Relaxed structures from a DFT study of gaseous AlCl3(C2H4); name: trichloro(ethylene)aluminium

They can include metastable forms and fragments. An ion may have rearranged or come apart. Learned potentials proposed many of the starting structures.

The neutral form of AlCl3(C2H4) (1 Al, 2 C, 3 Cl and 4 H atoms, singlet), relaxed in ωB97X-D3(BJ):
10
pbc="F F F"
Al -0.387 1.303 0.104
Cl -1.956 1.185 -1.281
Cl -0.901 1.434 2.13
Cl 1.349 2.31 -0.493
C -0.107 -1.195 0.418
C 0.737 -0.866 -0.567
H -1.161 -1.371 0.225
H 0.235 -1.322 1.439
H 0.396 -0.764 -1.594
H 1.794 -0.714 -0.381

The cation of AlCl3(C2H4) (1 Al, 2 C, 3 Cl and 4 H atoms, charge +1, doublet), relaxed in ωB97X-D3(BJ):
10
pbc="F F F"
Al -0.198 2.206 -0.656
Cl -0.103 0.999 -2.312
Cl 0.133 1.089 1.162
Cl -0.55 4.191 -0.431
C 0.746 -1.113 0.474
C -0.535 -1.64 0.295
H 1.282 -1.279 1.402
H 1.317 -0.776 -0.384
H -1.07 -2.093 1.123
H -1.023 -1.584 -0.672

The anion of AlCl3(C2H4) (1 Al, 2 C, 3 Cl and 4 H atoms, charge -1, doublet), relaxed in ωB97X-D3(BJ):
10
pbc="F F F"
Al 0.569 0.943 -0.587
Cl -0.229 2.286 -2.102
Cl 1.216 2.12 1.117
Cl 2.282 -0.094 -1.424
C -0.299 -1.257 0.982
C -0.841 -0.359 -0.044
H -0.223 -0.918 2.01
H 0.353 -2.075 0.693
H -1.141 -0.884 -0.958
H -1.687 0.239 0.314

The neutral form of AlCl2(C2H4) (1 Al, 2 C, 2 Cl and 4 H atoms, doublet), relaxed in ωB97X-D3(BJ):
9
pbc="F F F"
Al -0.345 0.692 -0.844
Cl -2.056 0.22 -1.944
Cl 0.741 2.421 -1.285
C -0.171 -0.096 1.045
C 0.639 -0.845 0.105
H 0.312 0.611 1.713
H -1.117 -0.511 1.377
H 0.284 -1.807 -0.252
H 1.713 -0.684 0.084

The cation of AlCl2(C2H4) (1 Al, 2 C, 2 Cl and 4 H atoms, charge +1, singlet), relaxed in ωB97X-D3(BJ):
9
pbc="F F F"
Al -0.404 0.816 -0.988
Cl -2.089 0.089 -1.846
Cl 0.855 2.394 -1.152
C -0.11 -0.19 1.09
C 0.641 -0.879 0.201
H 0.313 0.637 1.659
H -1.133 -0.492 1.313
H 0.24 -1.752 -0.312
H 1.687 -0.625 0.035

The anion of AlCl2(C2H4) (1 Al, 2 C, 2 Cl and 4 H atoms, charge -1, singlet), relaxed in ωB97X-D3(BJ):
9
pbc="F F F"
Al -0.223 0.743 -0.761
Cl -1.904 0.688 -2.143
Cl 0.925 2.548 -1.163
C -0.306 -0.05 0.995
C 0.582 -0.864 -0.062
H 0.273 0.34 1.835
H -1.167 -0.609 1.366
H 0.185 -1.857 -0.283
H 1.635 -0.94 0.217
